Relaxed crystal structures

Cs3AuI2 (I4/mmm), relaxed in r2SCAN+rVV10:
{"group": "I4/mmm", "cell": {"a": 5.332, "c": 22.488}, "sites": [["Cs", "2a", 0, 0, 0], ["Cs", "4e", 0, 0, 0.339], ["Au", "2b", 0, 0, 0.5], ["I", "4e", 0, 0, 0.1683]]}

CsIBr2 (Cmcm), relaxed in r2SCAN+rVV10:
{"group": "Cmcm", "cell": {"a": 6.56, "b": 6.341, "c": 15.748}, "sites": [["Cs", "4c", 0, 0.7639, 0.25], ["I", "4a", 0, 0, 0], ["Br", "8f", 0, 0.2613, 0.1367]]}

CsI2Br (Cmc21), relaxed in r2SCAN+rVV10:
{"group": "Cmc2_1", "cell": {"a": 6.692, "b": 6.564, "c": 16.475}, "sites": [["Cs", "4a", 0, 0.7653, 0.2363], ["I", "4a", 0, 0.0115, 0.0107], ["Br", "4a", 0, 0.2694, 0.1487], ["I", "4a", 0, 0.2446, 0.3724]]}

Cs2I5Br (Cm), relaxed in r2SCAN+rVV10:
{"group": "Cm", "cell": {"a": 6.555, "b": 6.869, "c": 16.293, "beta": 91.43}, "sites": [["I", "2a", 0, 0, 0], ["Br", "2a", 0.2759, 0, 0.1327], ["Cs", "2a", 0.7813, 0, 0.2292], ["I", "2a", 0.2781, 0, 0.3603], ["I", "2a", 0.9878, 0, 0.4906], ["I", "2a", 0.686, 0, 0.6227], ["Cs", "2a", 0.1931, 0, 0.739], ["I", "2a", 0.7109, 0, 0.8648]]}

Cs2I5Br (P21/m), relaxed in r2SCAN+rVV10:
{"group": "P2_1/m", "cell": {"a": 10.92, "b": 6.632, "c": 9.824, "beta": 89.77}, "sites": [["Cs", "2e", 0.8407, 0.25, 0.4708], ["Cs", "2e", 0.3228, 0.25, 0.052], ["Br", "2e", 0.165, 0.25, 0.3675], ["I", "2e", 0.3729, 0.25, 0.5468], ["I", "2e", 0.5699, 0.25, 0.734], ["I", "2e", 0.6615, 0.25, 0.1449], ["I", "2e", 0.8756, 0.25, 0.9499], ["I", "2e", 0.0791, 0.25, 0.763]]}

Cs2I5Br (R3m), relaxed in r2SCAN+rVV10:
{"group": "R3m", "cell": {"a": 6.732, "c": 26.805}, "sites": [["Cs", "3a", 0, 0, 0], ["Br", "3a", 0, 0, 0.1373], ["I", "3a", 0, 0, 0.2405], ["I", "3a", 0, 0, 0.3478], ["Cs", "3a", 0, 0, 0.4914], ["I", "3a", 0, 0, 0.6347], ["I", "3a", 0, 0, 0.744], ["I", "3a", 0, 0, 0.8527]]}
